Relaxed point defects in La4Ti3O12 (R-3)

Each is one defect in a periodic cell, named by the atoms that it adds and removes. Nearby atoms may have rearranged, and its site needn't be the most stable one. Unless it was free, the lattice is the bulk crystal's, which may come from another functional.

One La vacancy (La43O132Ti33, charge -3), relaxed in r2SCAN:
208
Lattice="-11.1246 -3.2114 8.7376 -2.7811 -11.2399 -8.7376 11.1246 -9.6342 0" pbc="T T T"
Ti -2.78 -11.235 -8.694
O -1.485 -12.346 -7.772
O 4.008 -16.573 -7.667
O 0.345 -14.488 -7.674
La 5.585 -19.277 -7.547
La 2.779 -14.461 -7.528
Ti 2.775 -17.667 -6.37
Ti 8.333 -17.695 -6.384
Ti -0.016 -12.824 -6.377
O 5.181 -20.836 -5.575
O 7.001 -18.639 -5.607
O 7.974 -16.031 -5.558
O -1.221 -14.009 -5.573
O -4.035 -13.513 -5.604
O 1.613 -13.346 -5.56
O -0.177 -11.2 -5.603
O -1.164 -8.513 -5.58
O 1.553 -18.817 -5.535
O 4.351 -18.176 -5.544
O 2.373 -16.037 -5.547
O 4.346 -14.05 -5.535
La 2.815 -20.838 -5.186
La -0.033 -16.054 -5.18
La 5.584 -16.145 -5.189
La 2.711 -11.215 -5.175
La -2.779 -14.064 -3.698
La -5.215 -9.834 -3.699
La -0.339 -9.841 -3.701
La 2.796 -14.461 -3.552
La -0.017 -19.277 -3.501
La 8.333 -14.451 -3.542
O 1.249 -21.315 -3.195
O -2.402 -19.259 -3.222
O 3.281 -19.308 -3.192
O -4.413 -17.176 -3.21
O 1.187 -17.193 -3.201
O 6.702 -17.167 -3.164
O 4.001 -16.486 -3.195
O -1.589 -16.41 -3.197
O -5.172 -14.517 -3.165
O 0.403 -14.464 -3.191
O 5.933 -14.491 -3.207
O -7.149 -12.379 -3.198
O 3.951 -12.376 -3.205
O 1.256 -11.681 -3.158
O 6.793 -11.713 -3.22
O 3.187 -9.692 -3.191
O 1.099 -7.649 -3.194
O -1.581 -6.885 -3.201
O -1.463 -12.193 -3.109
O -4.249 -11.908 -3.111
O -2.618 -9.634 -3.112
Ti 0.001 -22.475 -2.382
Ti 2.832 -17.708 -2.403
Ti -2.776 -17.591 -2.418
Ti 5.565 -12.853 -2.386
Ti 2.714 -8.062 -2.408
Ti -5.578 -12.905 -2.326
Ti 0.062 -12.841 -2.318
Ti -2.818 -7.986 -2.326
La -2.79 -20.858 -1.21
La -5.551 -16.08 -1.2
La 0.004 -16.055 -1.221
La 5.544 -16.055 -1.196
La -8.318 -11.236 -1.214
La 2.797 -11.227 -1.192
La 8.354 -11.243 -1.203
La -0.003 -6.443 -1.217
O -0.335 -20.866 -1.096
O 1.571 -18.778 -1.11
O -4.033 -18.75 -1.121
O -6.796 -18.18 -1.102
O -1.192 -18.169 -1.132
O -8.662 -16.059 -1.104
O 2.445 -16.033 -1.075
O -12.35 -13.929 -1.123
O -1.232 -13.935 -1.058
O 4.343 -13.928 -1.063
O -9.553 -13.356 -1.091
O 7.119 -13.374 -1.104
O -5.874 -11.223 -1.071
La -2.783 -11.242 -1.146
O 5.234 -11.233 -1.105
O 7.12 -9.127 -1.099
O -1.223 -8.563 -1.066
O 4.344 -8.551 -1.086
O -3.128 -6.418 -1.054
O 2.421 -6.413 -1.127
O -1.223 -4.316 -1.092
O 1.558 -3.719 -1.091
O -0.324 -1.597 -1.129
O -3.12 -16.111 -0.996
O -6.778 -13.953 -1.047
O -4.034 -13.383 -0.969
O 1.571 -13.346 -1.028
O -0.301 -11.259 -0.972
O -4.005 -9.077 -0.968
O 1.606 -9.106 -0.993
O -6.827 -8.501 -0.988
Ti -5.558 -19.267 -0.018
Ti 0.001 -19.263 -0.009
Ti -8.349 -14.467 0.009
Ti -2.777 -14.47 0.005
Ti 2.791 -14.464 0.011
Ti -5.571 -9.63 0.006
Ti 0.008 -9.63 0.002
Ti 5.565 -9.632 -0.005
Ti -2.782 -4.808 0.007
Ti 2.774 -4.82 -0.004
O -2.469 -22.409 0.964
O -4.32 -20.335 1.008
O -1.542 -19.752 1.049
O 0.351 -17.647 1.048
O -9.899 -15.005 1.011
O 9.525 -10.204 0.965
O 4.004 -5.938 1.037
O -2.475 -3.202 1.018
O -5.236 -17.654 1.056
O -7.12 -15.56 1.084
O -1.548 -15.546 1.109
O 4.01 -15.549 1.091
O 1.243 -14.957 1.11
O -8.021 -12.867 1.093
O -2.426 -12.853 1.117
O 3.128 -12.855 1.117
O -9.904 -10.727 1.067
O -4.352 -10.746 1.109
O 1.214 -10.706 1.148
O 6.768 -10.724 1.062
O -7.123 -10.161 1.097
O 3.997 -10.16 1.068
O -1.567 -10.133 1.114
O 0.327 -8.026 1.099
O 5.905 -8.036 1.066
O -1.565 -5.897 1.089
O -4.348 -5.332 1.078
O 1.218 -5.336 1.059
La -2.79 -17.669 1.202
O -4.31 -14.97 1.154
La -11.142 -12.86 1.194
La -5.563 -12.872 1.228
La 0.012 -12.837 1.23
La 5.573 -12.835 1.216
O -5.24 -8.052 1.159
La -8.334 -8.031 1.202
La -2.793 -8.022 1.228
La 2.777 -8.041 1.195
La 0.002 -3.188 1.194
Ti -5.575 -16.076 2.405
Ti 0 -16.069 2.384
Ti -8.349 -11.244 2.381
Ti -2.782 -11.242 2.398
Ti 2.792 -11.237 2.402
Ti -5.549 -6.418 2.407
Ti 0.004 -6.421 2.379
Ti -2.744 -1.6 2.361
O -1.212 -17.228 3.205
O -3.955 -16.568 3.22
O -5.981 -14.443 3.221
O -0.37 -14.429 3.221
O -9.582 -12.35 3.203
O -4.011 -12.402 3.218
O 1.564 -12.389 3.229
O -6.743 -11.744 3.214
O -1.169 -11.722 3.228
O 4.409 -11.7 3.22
O -8.721 -9.604 3.214
O -3.178 -9.601 3.22
O 2.42 -9.595 3.222
O -6.795 -7.552 3.231
O -1.229 -7.566 3.211
O -9.517 -6.927 3.208
O -3.936 -6.875 3.22
O 1.616 -6.908 3.207
O -5.958 -4.77 3.206
O -0.335 -4.796 3.197
O -4.008 -2.747 3.183
La -2.774 -14.457 3.503
La 2.767 -14.462 3.511
La -5.58 -9.642 3.516
La 0.009 -9.625 3.51
La -11.109 -9.676 3.553
La -2.716 -4.765 3.553
La -5.564 -12.859 5.228
La -8.326 -8.025 5.236
La -2.784 -8.022 5.223
La -5.567 -3.216 5.194
La 0.005 -12.839 5.255
O -1.606 -15.588 5.518
O -2.403 -12.884 5.515
O -4.397 -10.76 5.523
O 1.186 -10.725 5.515
O -7.149 -10.113 5.525
O -1.553 -10.087 5.52
O -10.729 -8.083 5.537
O -5.193 -8.068 5.519
O -7.167 -5.923 5.525
O -9.889 -5.287 5.513
O -4.337 -5.276 5.518
O -7.957 -3.232 5.521
Ti -2.776 -11.244 6.346
Ti -11.12 -6.423 6.349
Ti -5.56 -6.421 6.347
La -5.582 -9.651 7.518
La -8.345 -4.806 7.537
O -1.219 -11.759 7.616
O -3.129 -9.635 7.635
O -6.801 -7.529 7.625
